Relaxed structures from a DFT study of these cases:
- the reaction In(OCH3)* + CH3OH(g) → In(OCH3)2* + H* (on O) at a top In atom (originally bonded to 5 O) on bare bixbyite In2O3(111)
- a top In atom (originally bonded to 5 O) carrying 1 OCH3 (the surface has 1 H on its O atoms) on bare bixbyite In2O3(111)
- a top In atom (originally bonded to 5 O) carrying 2 OCH3 (the surface has 2 H on its O atoms) on bare bixbyite In2O3(111)

They can include metastable forms and reference structures, such as a clean host or a free molecule. Learned potentials proposed many of the starting structures, and made any amorphous part.

A slab (C2H8In48O74), relaxed in r2SCAN+rVV10 with the first 40 atoms held:
132
Lattice="14.3236 0 0 -7.1618 12.4046 0 0 0 27.5" pbc="T T F"
O -0.072 6.263 6
O 1.769 9.211 6
O -1.705 9.331 6
O 3.417 6.011 6.369
O -3.668 6.436 6.37
O 0.243 12.359 6.369
O 10.505 0.03 6.508
O 8.788 2.981 6.468
O 1.933 3.287 6.508
O 5.347 3.3 6.468
O 7.343 6.12 6.468
O 9.039 9.083 6.508
In -0.003 8.268 6.784
In 6.966 1.944 6.857
In 9.152 5.06 6.857
In 5.36 5.396 6.857
In -1.804 5.543 6.966
In 3.259 8.071 6.965
In -1.463 11.191 6.966
In 10.611 2.016 7.104
In 3.6 2.203 7.105
In 1.517 5.307 7.093
In 7.267 8.181 7.105
In -3.327 8.433 7.094
In 1.802 11.065 7.093
In 0.326 2.225 7.333
In -5.4 11.005 7.333
In 5.066 11.575 7.333
O 1.904 0.682 7.372
O 12.775 1.308 7.37
O 6.798 10.41 7.373
O 5.116 0.781 7.595
O 11.085 4.04 7.595
O 5.277 7.579 7.595
O -0.346 4.232 7.854
O 3.665 9.989 7.854
O -3.326 10.585 7.854
O 1.596 7.308 8.069
O -1.633 7.364 8.07
O 0.03 10.133 8.069
O 7.244 2.187 8.947
O 5.48 5.047 8.952
O 8.809 5.15 8.955
O 10.53 1.813 9.231
O 3.486 2.376 9.23
O 7.482 8.204 9.23
O 1.928 4.862 9.343
O -3.917 8.304 9.377
O 1.984 11.642 9.358
O 0.306 1.989 9.47
O -5.602 11.174 9.481
O 5.281 11.685 9.476
In 10.523 3.998 9.737
In 5.356 1.292 9.769
In 12.585 1.362 9.802
In 5.572 7.119 9.781
In 6.852 10.209 9.804
In 2.038 0.866 9.903
In 0.024 4.129 9.977
In 7.175 4.122 9.985
In 3.575 10.329 9.97
In -3.594 10.351 9.981
In 3.831 4.29 10.126
In 1.746 6.903 10.125
In -2.051 7.441 10.119
In 0.307 10.447 10.111
In 8.721 1.137 10.173
In 8.964 6.982 10.181
O -0.333 6.244 10.482
O 1.875 9.007 10.465
O -1.578 9.536 10.484
O -1.94 3.406 10.556
O 5.182 9.038 10.577
O -3.277 12.398 10.622
O 6.832 0.048 10.707
O 10.839 5.883 10.717
O 3.78 6.461 10.738
O 5.615 3.061 11.013
O 8.895 3.212 10.986
O 7.115 6.077 10.966
O 12.768 1.003 11.887
O 7.132 10.506 11.855
O 1.578 1.036 11.973
O 0.286 3.969 12.138
O 3.34 4.117 12.122
O -3.848 10.101 12.104
O 3.508 10.667 12.1
O 9.079 0.677 12.315
O 9.179 7.489 12.352
O 1.48 6.984 12.488
In -0.348 6.032 12.624
O -1.928 7.584 12.584
In 2.094 9.076 12.601
In -1.774 9.67 12.616
O 0.364 10.255 12.584
In -1.609 3.015 12.747
In 7.079 0.053 12.829
In 10.688 6.081 12.841
In 5.33 9.549 12.852
In -3.838 12.285 12.876
In 11.078 0.18 12.958
In 3.526 6.102 12.963
In 8.624 9.477 12.986
In 7.175 12.35 13.042
In 1.911 2.93 13.116
In 8.969 2.859 13.073
In 5.179 3.225 13.133
In 7.308 6.332 13.066
O 5.504 5.322 13.409
O 3.777 8.176 13.435
O -1.877 11.591 13.443
O 7.035 2.077 13.541
O -1.974 4.986 13.453
O 8.947 4.96 13.484
O 3.676 1.826 13.616
O 10.916 2.242 13.59
O 6.918 8.327 13.607
O -5.476 11.361 13.937
O 5.422 11.465 13.915
O 0.015 2.02 14.083
O 2.31 4.773 14.351
H -0.117 1.998 15.037
H 0.428 5.244 15.142
H 6.283 2.518 15.268
C 1.506 5.24 15.405
O 5.594 3.17 15.495
H 7.138 4.572 15.709
H 1.775 6.264 15.689
C 6.208 4.257 16.193
H 5.507 5.088 16.178
H 1.605 4.611 16.3
H 6.416 3.964 17.225

A slab (C2H8In48O74), relaxed in r2SCAN+rVV10 with the first 40 atoms held:
132
Lattice="14.3236 0 0 -7.1618 12.4046 0 0 0 27.5" pbc="T T F"
O -0.072 6.263 6
O 1.769 9.211 6
O -1.705 9.331 6
O 3.417 6.011 6.369
O -3.668 6.436 6.37
O 0.243 12.359 6.369
O 10.505 0.03 6.508
O 8.788 2.981 6.468
O 1.933 3.287 6.508
O 5.347 3.3 6.468
O 7.343 6.12 6.468
O 9.039 9.083 6.508
In -0.003 8.268 6.784
In 6.966 1.944 6.857
In 9.152 5.06 6.857
In 5.36 5.396 6.857
In -1.804 5.543 6.966
In 3.259 8.071 6.965
In -1.463 11.191 6.966
In 10.611 2.016 7.104
In 3.6 2.203 7.105
In 1.517 5.307 7.093
In 7.267 8.181 7.105
In -3.327 8.433 7.094
In 1.802 11.065 7.093
In 0.326 2.225 7.333
In -5.4 11.005 7.333
In 5.066 11.575 7.333
O 1.904 0.682 7.372
O 12.775 1.308 7.37
O 6.798 10.41 7.373
O 5.116 0.781 7.595
O 11.085 4.04 7.595
O 5.277 7.579 7.595
O -0.346 4.232 7.854
O 3.665 9.989 7.854
O -3.326 10.585 7.854
O 1.596 7.308 8.069
O -1.633 7.364 8.07
O 0.03 10.133 8.069
O 7.257 2.189 8.927
O 8.824 5.17 8.943
O 5.441 5.016 8.98
O 10.523 1.815 9.225
O 3.526 2.388 9.246
O 7.471 8.212 9.241
O 1.925 4.867 9.344
O -3.925 8.313 9.386
O 1.981 11.648 9.361
O 0.316 1.988 9.472
O -5.597 11.162 9.476
O 5.288 11.683 9.467
In 5.373 1.254 9.706
In 10.544 3.994 9.748
In 12.578 1.374 9.796
In 5.558 7.121 9.801
In 6.852 10.227 9.831
In 2.046 0.861 9.879
In 7.201 4.15 9.918
In 0.011 4.144 9.981
In -3.604 10.349 9.981
In 3.578 10.344 9.976
In 1.739 6.909 10.13
In -2.057 7.446 10.121
In 0.304 10.442 10.117
In 8.726 1.142 10.179
In 3.784 4.29 10.205
In 8.957 6.981 10.18
O -0.335 6.281 10.475
O 1.88 9.012 10.462
O -1.609 9.555 10.494
O -1.929 3.409 10.564
O 5.194 9.054 10.608
O -3.244 12.388 10.585
O 6.832 0.046 10.684
O 10.836 5.888 10.707
O 3.77 6.451 10.766
O 5.719 2.986 11
O 8.884 3.22 10.962
O 7.104 6.069 10.965
O 12.658 0.983 11.844
H 6.201 2.67 11.831
O 1.632 0.894 11.945
O 7.159 10.59 11.897
O 0.321 4.046 12.096
O 3.473 10.702 12.097
O 3.37 4.029 12.199
O -3.909 10.187 12.158
O 9.188 7.48 12.326
O 9.006 0.704 12.363
O 1.477 6.999 12.498
In -0.348 6.038 12.623
O -1.951 7.601 12.579
In 2.081 9.091 12.605
In -1.786 9.673 12.625
O 0.338 10.263 12.559
In 7.03 0.085 12.811
In -1.552 2.988 12.84
In 10.688 6.058 12.836
In -3.782 12.357 12.802
In 8.588 9.426 12.905
In 5.304 9.585 12.875
In 14.246 0.085 13.045
In 11.023 0.209 12.986
In 3.498 6.1 13.004
In 8.91 2.894 13.066
In 7.274 6.307 13.084
O 6.844 2.211 13.222
In 1.802 2.908 13.198
O -1.969 4.995 13.444
O 3.768 8.203 13.427
O -1.894 11.599 13.448
O 8.93 4.98 13.455
O 5.467 5.373 13.458
O 10.861 2.276 13.557
O 6.912 8.338 13.574
O 3.53 1.775 13.795
In 4.972 3.328 13.826
O 0.004 2.011 13.947
O 5.393 11.478 13.918
O -5.517 11.327 14.071
O 2.406 4.751 14.408
H -5.524 11.391 15.033
O 5.342 3.448 15.817
C 2.223 4.969 15.804
H 1.86 5.986 15.996
H 1.482 4.267 16.2
H 5.677 1.424 16.253
H 3.165 4.822 16.342
C 5.123 2.31 16.606
H 4.062 2.022 16.654
H 5.462 2.519 17.629

A slab (C2H8In48O74), relaxed in r2SCAN+rVV10 with the first 40 atoms held:
132
Lattice="14.3236 0 0 -7.1618 12.4046 0 0 0 27.5" pbc="T T F"
O -0.072 6.263 6
O 1.769 9.211 6
O -1.705 9.331 6
O 3.417 6.011 6.369
O -3.668 6.436 6.37
O 0.243 12.359 6.369
O 10.505 0.03 6.508
O 8.788 2.981 6.468
O 1.933 3.287 6.508
O 5.347 3.3 6.468
O 7.343 6.12 6.468
O 9.039 9.083 6.508
In -0.003 8.268 6.784
In 6.966 1.944 6.857
In 9.152 5.06 6.857
In 5.36 5.396 6.857
In -1.804 5.543 6.966
In 3.259 8.071 6.965
In -1.463 11.191 6.966
In 10.611 2.016 7.104
In 3.6 2.203 7.105
In 1.517 5.307 7.093
In 7.267 8.181 7.105
In -3.327 8.433 7.094
In 1.802 11.065 7.093
In 0.326 2.225 7.333
In -5.4 11.005 7.333
In 5.066 11.575 7.333
O 1.904 0.682 7.372
O 12.775 1.308 7.37
O 6.798 10.41 7.373
O 5.116 0.781 7.595
O 11.085 4.04 7.595
O 5.277 7.579 7.595
O -0.346 4.232 7.854
O 3.665 9.989 7.854
O -3.326 10.585 7.854
O 1.596 7.308 8.069
O -1.633 7.364 8.07
O 0.03 10.133 8.069
O 7.234 2.192 8.943
O 8.806 5.192 8.939
O 5.455 5.046 8.963
O 10.525 1.829 9.226
O 3.524 2.363 9.238
O 7.465 8.215 9.243
O 1.913 4.857 9.345
O 1.979 11.641 9.34
O -3.933 8.304 9.359
O 0.298 1.976 9.495
O -5.596 11.181 9.491
O 5.285 11.683 9.472
In 10.547 4.016 9.732
In 5.398 1.237 9.772
In 5.553 7.132 9.795
In 6.852 10.229 9.842
In 2.051 0.877 9.904
In 12.558 1.344 9.899
In 7.184 4.154 9.939
In -0.019 4.133 9.974
In -3.598 10.336 9.96
In 3.579 10.358 9.982
In 8.718 1.152 10.133
In 3.794 4.275 10.118
In 1.736 6.898 10.127
In -2.064 7.449 10.107
In 0.312 10.433 10.11
In 8.949 6.996 10.185
O 1.905 8.993 10.45
O -0.342 6.277 10.464
O -1.596 9.536 10.461
O -1.951 3.397 10.596
O 5.178 9.045 10.605
O -3.248 12.371 10.601
O 10.831 5.906 10.714
O 6.867 0.023 10.777
O 3.778 6.401 10.786
O 5.673 3.027 11.005
O 8.889 3.316 10.95
O 7.081 6.078 10.986
O 7.123 10.588 11.893
O 12.661 0.952 11.961
O 1.786 1.08 12.006
O 0.288 4.067 12.09
O -3.844 10.092 12.103
O 3.468 10.693 12.109
O 9.074 0.89 12.193
O 3.343 3.983 12.154
O 9.167 7.519 12.345
O 1.486 6.963 12.498
O 0.346 10.131 12.508
In -0.382 6.053 12.606
O -1.945 7.601 12.593
In 2.13 9.055 12.594
In -1.773 9.68 12.593
In 10.692 6.112 12.84
In -3.813 12.206 12.799
In -1.555 2.952 12.88
In 5.319 9.604 12.877
In 0.196 12.258 12.949
In 9.11 2.945 13.001
In 5.211 3.319 12.992
In 3.498 6.086 12.991
In 8.595 9.514 12.99
In 7.31 6.365 13.075
In -0.027 0.045 13.184
In 10.916 0.142 13.206
In 1.748 2.959 13.154
O -1.994 4.985 13.437
O 3.803 8.155 13.435
O -1.809 11.646 13.408
O 8.941 5.001 13.489
O 5.506 5.307 13.512
O 6.907 8.348 13.607
O 7.035 2.257 13.737
O 10.918 2.257 13.712
O 3.832 1.847 13.853
O -5.441 11.391 13.94
O 0.052 2.037 14.001
O 5.393 11.439 13.994
O 2.367 4.744 14.383
O 1.81 12.054 14.404
H 3.979 1.64 14.784
H 0.497 5.363 15.104
C 7.051 2.275 15.185
H 1.764 11.568 15.232
C 1.551 5.244 15.42
H 7.964 1.794 15.547
H 6.197 1.713 15.576
H 7.009 3.303 15.554
H 1.906 6.22 15.767
H 1.537 4.561 16.276

A slab (C2H8In48O74), relaxed in r2SCAN+rVV10 with the first 40 atoms held:
132
Lattice="14.3236 0 0 -7.1618 12.4046 0 0 0 27.5" pbc="T T F"
O -0.072 6.263 6
O 1.769 9.211 6
O -1.705 9.331 6
O 3.417 6.011 6.369
O -3.668 6.436 6.37
O 0.243 12.359 6.369
O 10.505 0.03 6.508
O 8.788 2.981 6.468
O 1.933 3.287 6.508
O 5.347 3.3 6.468
O 7.343 6.12 6.468
O 9.039 9.083 6.508
In -0.003 8.268 6.784
In 6.966 1.944 6.857
In 9.152 5.06 6.857
In 5.36 5.396 6.857
In -1.804 5.543 6.966
In 3.259 8.071 6.965
In -1.463 11.191 6.966
In 10.611 2.016 7.104
In 3.6 2.203 7.105
In 1.517 5.307 7.093
In 7.267 8.181 7.105
In -3.327 8.433 7.094
In 1.802 11.065 7.093
In 0.326 2.225 7.333
In -5.4 11.005 7.333
In 5.066 11.575 7.333
O 1.904 0.682 7.372
O 12.775 1.308 7.37
O 6.798 10.41 7.373
O 5.116 0.781 7.595
O 11.085 4.04 7.595
O 5.277 7.579 7.595
O -0.346 4.232 7.854
O 3.665 9.989 7.854
O -3.326 10.585 7.854
O 1.596 7.308 8.069
O -1.633 7.364 8.07
O 0.03 10.133 8.069
O 7.248 2.182 8.953
O 5.449 5.06 8.969
O 8.785 5.136 8.967
O 10.513 1.821 9.231
O 3.469 2.384 9.234
O 7.488 8.205 9.236
O 1.942 4.856 9.409
O -3.927 8.283 9.358
O 1.967 11.637 9.35
O 0.314 1.989 9.485
O -5.6 11.171 9.479
O 5.277 11.681 9.461
In 5.366 1.298 9.74
In 12.576 1.365 9.812
In 10.507 3.986 9.753
In 5.595 7.123 9.757
In 6.853 10.227 9.826
In 2.057 0.86 9.877
In -0.004 4.145 9.97
In 7.132 4.114 10.017
In -3.588 10.32 9.953
In 3.577 10.336 9.965
In 1.73 6.909 10.113
In -2.066 7.433 10.11
In 0.299 10.462 10.118
In 8.719 1.133 10.192
In 8.953 6.966 10.19
In 3.823 4.254 10.26
O -0.323 6.29 10.482
O 1.875 8.998 10.48
O -1.569 9.516 10.482
O -3.246 12.352 10.549
O -1.944 3.41 10.566
O 5.193 9.035 10.587
O 10.829 5.88 10.717
O 3.787 6.469 10.717
O 6.812 0.064 10.76
O 5.521 3.082 10.996
O 8.859 3.222 11.026
O 7.084 6.075 11.009
O 12.75 0.966 11.852
O 7.151 10.59 11.871
O 1.795 1.073 11.991
H 4.841 2.015 12.132
O 0.281 4.087 12.101
O -3.84 10.065 12.064
O 3.513 10.698 12.071
O 9.083 0.674 12.267
O 3.222 4.254 12.393
O 9.185 7.492 12.356
In -0.369 6.071 12.622
O 1.508 6.998 12.59
O -1.94 7.569 12.581
In 2.092 9.145 12.612
In -1.762 9.623 12.618
O 0.36 10.266 12.568
In -1.558 2.974 12.831
In 10.68 6.062 12.847
In 3.626 6.349 12.829
In -3.754 12.195 12.768
In 7.065 0.027 12.892
In 5.363 9.636 12.853
In 11.08 0.195 12.952
O 4.57 1.654 13.012
In 8.629 9.512 12.972
In 1.676 2.887 13.098
In 9.053 2.858 13.111
In 7.331 6.369 13.098
In 0.022 0.035 13.161
O -1.98 4.986 13.444
O 8.93 4.964 13.493
O 3.789 8.315 13.468
O -1.874 11.476 13.513
O 10.948 2.228 13.616
O 5.438 5.536 13.581
O 6.932 8.373 13.59
In 4.739 3.579 13.876
O -5.4 11.402 13.906
O 5.414 11.482 13.938
O 7.478 1.781 13.999
O -0.025 2.006 13.963
H 6.848 2.209 14.689
O 2.82 3.297 14.839
O 5.899 3.029 15.486
H 7.428 4.439 15.735
H 3.249 1.546 15.904
C 2.683 2.477 16.004
H 1.629 2.237 16.155
C 6.574 3.998 16.269
H 5.908 4.813 16.57
H 3.064 3.016 16.873
H 6.956 3.515 17.174

A slab (C2H8In48O74), relaxed in r2SCAN+rVV10 with the first 40 atoms held:
132
Lattice="14.3236 0 0 -7.1618 12.4046 0 0 0 27.5" pbc="T T F"
O -0.072 6.263 6
O 1.769 9.211 6
O -1.705 9.331 6
O 3.417 6.011 6.369
O -3.668 6.436 6.37
O 0.243 12.359 6.369
O 10.505 0.03 6.508
O 8.788 2.981 6.468
O 1.933 3.287 6.508
O 5.347 3.3 6.468
O 7.343 6.12 6.468
O 9.039 9.083 6.508
In -0.003 8.268 6.784
In 6.966 1.944 6.857
In 9.152 5.06 6.857
In 5.36 5.396 6.857
In -1.804 5.543 6.966
In 3.259 8.071 6.965
In -1.463 11.191 6.966
In 10.611 2.016 7.104
In 3.6 2.203 7.105
In 1.517 5.307 7.093
In 7.267 8.181 7.105
In -3.327 8.433 7.094
In 1.802 11.065 7.093
In 0.326 2.225 7.333
In -5.4 11.005 7.333
In 5.066 11.575 7.333
O 1.904 0.682 7.372
O 12.775 1.308 7.37
O 6.798 10.41 7.373
O 5.116 0.781 7.595
O 11.085 4.04 7.595
O 5.277 7.579 7.595
O -0.346 4.232 7.854
O 3.665 9.989 7.854
O -3.326 10.585 7.854
O 1.596 7.308 8.069
O -1.633 7.364 8.07
O 0.03 10.133 8.069
O 7.229 2.194 8.945
O 8.804 5.192 8.939
O 5.456 5.044 8.965
O 10.524 1.828 9.225
O 3.525 2.365 9.238
O 7.466 8.214 9.243
O 1.915 4.858 9.343
O 1.978 11.641 9.339
O -3.931 8.303 9.36
O 0.296 1.976 9.491
O -5.596 11.178 9.49
O 5.285 11.683 9.472
In 10.548 4.018 9.73
In 5.398 1.24 9.775
In 5.554 7.132 9.796
In 6.852 10.227 9.84
In 2.049 0.876 9.894
In 12.557 1.345 9.897
In 7.179 4.154 9.945
In -0.017 4.132 9.972
In -3.597 10.334 9.96
In 3.579 10.358 9.981
In 8.716 1.153 10.132
In 3.795 4.276 10.123
In 1.74 6.899 10.127
In -2.059 7.448 10.108
In 0.312 10.436 10.11
In 8.951 6.995 10.186
O -0.338 6.276 10.466
O 1.904 8.994 10.451
O -1.595 9.537 10.461
O -1.951 3.397 10.595
O 5.178 9.045 10.605
O -3.25 12.372 10.597
O 10.834 5.907 10.714
O 6.867 0.025 10.778
O 3.781 6.403 10.789
O 8.891 3.317 10.943
O 5.668 3.023 11.022
O 7.081 6.079 10.988
O 7.126 10.582 11.892
O 12.659 0.952 11.958
O 1.77 1.069 11.992
O 0.29 4.058 12.086
O -3.842 10.094 12.103
O 3.468 10.695 12.107
O 9.074 0.892 12.192
O 3.334 3.991 12.154
O 9.171 7.519 12.345
O 1.493 6.962 12.499
O 0.346 10.136 12.512
In -0.37 6.045 12.608
O -1.937 7.602 12.595
In 2.13 9.058 12.595
In -1.772 9.685 12.592
In 10.7 6.115 12.839
In -3.817 12.211 12.787
In -1.551 2.95 12.879
In 5.32 9.603 12.876
In 9.116 2.949 12.988
In 5.187 3.303 13.015
In 3.502 6.091 13.003
In 8.598 9.512 12.992
In 0.197 12.266 12.954
In 7.31 6.36 13.076
In 14.296 0.041 13.174
In 10.917 0.143 13.203
In 1.747 2.95 13.151
O -1.984 4.985 13.438
O 3.805 8.161 13.436
O -1.812 11.658 13.402
O 8.949 5.003 13.488
O 5.505 5.299 13.517
O 6.909 8.344 13.607
O 7.045 2.279 13.743
O 10.92 2.259 13.709
O 3.765 1.852 13.891
O -5.439 11.393 13.941
O 0.054 2.027 14.002
O 5.394 11.438 13.991
O 2.395 4.723 14.382
O 1.81 12.055 14.404
C 7.184 2.383 15.185
H 2.059 4.965 15.249
H 1.761 11.582 15.239
C 3.739 1.555 15.303
H 4.511 0.821 15.545
H 8.116 1.902 15.494
H 7.199 3.434 15.486
H 2.766 1.126 15.559
H 6.359 1.875 15.684
H 3.89 2.467 15.886

A slab (C2H8In48O74), relaxed in r2SCAN+rVV10 with the first 40 atoms held:
132
Lattice="14.3236 0 0 -7.1618 12.4046 0 0 0 27.5" pbc="T T F"
O -0.072 6.263 6
O 1.769 9.211 6
O -1.705 9.331 6
O 3.417 6.011 6.369
O -3.668 6.436 6.37
O 0.243 12.359 6.369
O 10.505 0.03 6.508
O 8.788 2.981 6.468
O 1.933 3.287 6.508
O 5.347 3.3 6.468
O 7.343 6.12 6.468
O 9.039 9.083 6.508
In -0.003 8.268 6.784
In 6.966 1.944 6.857
In 9.152 5.06 6.857
In 5.36 5.396 6.857
In -1.804 5.543 6.966
In 3.259 8.071 6.965
In -1.463 11.191 6.966
In 10.611 2.016 7.104
In 3.6 2.203 7.105
In 1.517 5.307 7.093
In 7.267 8.181 7.105
In -3.327 8.433 7.094
In 1.802 11.065 7.093
In 0.326 2.225 7.333
In -5.4 11.005 7.333
In 5.066 11.575 7.333
O 1.904 0.682 7.372
O 12.775 1.308 7.37
O 6.798 10.41 7.373
O 5.116 0.781 7.595
O 11.085 4.04 7.595
O 5.277 7.579 7.595
O -0.346 4.232 7.854
O 3.665 9.989 7.854
O -3.326 10.585 7.854
O 1.596 7.308 8.069
O -1.633 7.364 8.07
O 0.03 10.133 8.069
O 7.23 2.194 8.945
O 8.804 5.192 8.94
O 5.456 5.044 8.964
O 10.524 1.828 9.225
O 3.525 2.364 9.238
O 7.465 8.214 9.243
O 1.915 4.858 9.343
O 1.978 11.641 9.339
O -3.931 8.303 9.36
O 0.296 1.976 9.491
O -5.596 11.178 9.49
O 5.285 11.683 9.472
In 10.548 4.018 9.73
In 5.398 1.24 9.775
In 5.553 7.132 9.796
In 6.852 10.227 9.84
In 2.049 0.876 9.895
In 12.557 1.345 9.897
In 7.179 4.154 9.945
In -0.017 4.132 9.972
In -3.597 10.335 9.96
In 3.579 10.358 9.981
In 8.716 1.153 10.132
In 3.795 4.276 10.122
In 1.74 6.898 10.126
In -2.059 7.448 10.108
In 0.312 10.436 10.11
In 8.951 6.995 10.186
O -0.338 6.277 10.466
O 1.903 8.994 10.452
O -1.595 9.536 10.462
O -1.951 3.397 10.595
O 5.178 9.045 10.605
O -3.249 12.371 10.597
O 10.834 5.907 10.714
O 6.867 0.025 10.778
O 3.78 6.404 10.789
O 8.89 3.317 10.944
O 5.668 3.023 11.021
O 7.081 6.079 10.988
O 7.125 10.583 11.892
O 12.659 0.952 11.958
O 1.77 1.069 11.992
O 0.29 4.058 12.087
O -3.843 10.095 12.103
O 3.467 10.694 12.108
O 9.074 0.892 12.192
O 3.334 3.991 12.152
O 9.171 7.52 12.344
O 1.493 6.961 12.502
O 0.346 10.135 12.513
In -0.371 6.046 12.608
O -1.938 7.602 12.595
In 2.13 9.057 12.595
In -1.772 9.685 12.593
In 10.7 6.115 12.84
In -3.817 12.212 12.788
In -1.552 2.95 12.88
In 5.32 9.603 12.876
In 9.115 2.949 12.989
In 5.186 3.302 13.014
In 3.502 6.09 13.003
In 8.597 9.512 12.991
In 0.197 12.265 12.954
In 7.31 6.36 13.076
In 14.295 0.041 13.175
In 10.916 0.143 13.204
In 1.747 2.95 13.151
O -1.985 4.985 13.438
O 3.806 8.16 13.436
O -1.812 11.658 13.403
O 8.949 5.003 13.487
O 5.506 5.298 13.515
O 6.909 8.344 13.607
O 7.044 2.279 13.743
O 10.919 2.259 13.71
O 3.764 1.853 13.89
O -5.439 11.393 13.941
O 0.054 2.027 14.002
O 5.393 11.438 13.992
O 2.404 4.717 14.385
O 1.811 12.058 14.404
C 7.17 2.381 15.186
H 2.06 4.963 15.248
H 1.762 11.585 15.24
C 3.734 1.56 15.304
H 4.496 0.817 15.549
H 8.119 1.94 15.502
H 7.137 3.431 15.492
H 2.755 1.145 15.561
H 6.364 1.836 15.675
H 3.897 2.472 15.884

A slab (C2H8In48O74), relaxed in r2SCAN+rVV10 with the first 40 atoms held:
132
Lattice="14.3236 0 0 -7.1618 12.4046 0 0 0 27.5" pbc="T T F"
O -0.072 6.263 6
O 1.769 9.211 6
O -1.705 9.331 6
O 3.417 6.011 6.369
O -3.668 6.436 6.37
O 0.243 12.359 6.369
O 10.505 0.03 6.508
O 8.788 2.981 6.468
O 1.933 3.287 6.508
O 5.347 3.3 6.468
O 7.343 6.12 6.468
O 9.039 9.083 6.508
In -0.003 8.268 6.784
In 6.966 1.944 6.857
In 9.152 5.06 6.857
In 5.36 5.396 6.857
In -1.804 5.543 6.966
In 3.259 8.071 6.965
In -1.463 11.191 6.966
In 10.611 2.016 7.104
In 3.6 2.203 7.105
In 1.517 5.307 7.093
In 7.267 8.181 7.105
In -3.327 8.433 7.094
In 1.802 11.065 7.093
In 0.326 2.225 7.333
In -5.4 11.005 7.333
In 5.066 11.575 7.333
O 1.904 0.682 7.372
O 12.775 1.308 7.37
O 6.798 10.41 7.373
O 5.116 0.781 7.595
O 11.085 4.04 7.595
O 5.277 7.579 7.595
O -0.346 4.232 7.854
O 3.665 9.989 7.854
O -3.326 10.585 7.854
O 1.596 7.308 8.069
O -1.633 7.364 8.07
O 0.03 10.133 8.069
O 5.463 5.091 8.939
O 7.214 2.203 8.971
O 8.81 5.151 8.951
O 10.472 1.804 9.234
O 7.486 8.229 9.242
O 3.484 2.382 9.264
O 1.936 4.873 9.339
O -3.906 8.267 9.356
O 1.979 11.659 9.385
O 0.315 1.95 9.488
O -5.602 11.167 9.486
O 5.284 11.684 9.464
In 10.509 3.975 9.743
In 5.347 1.339 9.841
In 12.556 1.368 9.787
In 5.593 7.152 9.765
In 6.861 10.247 9.825
In 2.052 0.859 9.934
In -0.007 4.139 9.948
In 7.162 4.165 9.941
In -3.581 10.29 9.944
In 3.579 10.36 9.964
In 1.723 6.908 10.126
In -2.021 7.372 10.122
In 0.294 10.416 10.113
In 8.665 1.134 10.222
In 3.799 4.309 10.172
In 8.976 6.972 10.173
O 1.917 9.017 10.431
O 12.358 3.381 10.529
O -0.311 6.235 10.544
O -1.597 9.462 10.515
O -3.256 12.316 10.487
O 5.212 9.084 10.633
O 10.839 5.866 10.704
O 3.815 6.475 10.709
O -0.355 12.402 10.654
O 5.571 3.248 10.977
O 8.857 3.218 11.011
O 7.119 6.102 10.976
O 12.681 0.949 11.843
O 7.201 10.64 11.899
O 0.274 3.91 11.988
O 1.865 0.987 12.124
O -3.881 10.127 12.092
O 3.446 10.759 12.09
O 3.235 4.183 12.279
O 9.231 7.486 12.315
O 1.581 7.01 12.408
O 8.776 0.793 12.522
O 0.332 10.227 12.492
In 2.089 9.113 12.571
O 5.14 1.243 12.711
O -1.864 7.463 12.661
In -1.765 9.495 12.659
In -3.585 12.236 12.699
In -1.559 2.943 12.792
In -0.196 5.896 12.776
In 10.763 6.056 12.834
In -0.333 12.379 12.805
In 3.621 6.253 12.854
In 8.623 9.428 12.876
In 5.346 9.634 12.86
In 11.006 0.2 12.997
In -0.017 0.089 13.072
In 9.004 2.953 13.099
In 5.101 3.291 13.095
In 7.337 6.329 13.067
In 1.68 3.045 13.298
O -1.965 4.898 13.441
O 3.803 8.28 13.431
O 9.004 5.041 13.505
O 5.484 5.384 13.472
O 10.886 2.213 13.577
O 6.937 8.352 13.558
O -1.922 11.236 13.709
O 5.412 11.486 13.923
O -0.022 1.975 13.991
O 7.09 2.786 14.063
O -5.448 11.3 14.066
O 1.14 4.997 14.308
O 3.441 2.734 14.497
H -5.441 11.291 15.029
H 0.787 4.878 15.195
H 4.265 1.01 15.329
C 7.119 3.161 15.444
C 3.523 1.791 15.548
H 7.249 4.24 15.563
H 2.551 1.309 15.713
H 6.182 2.869 15.927
H 7.939 2.654 15.965
H 3.809 2.279 16.487
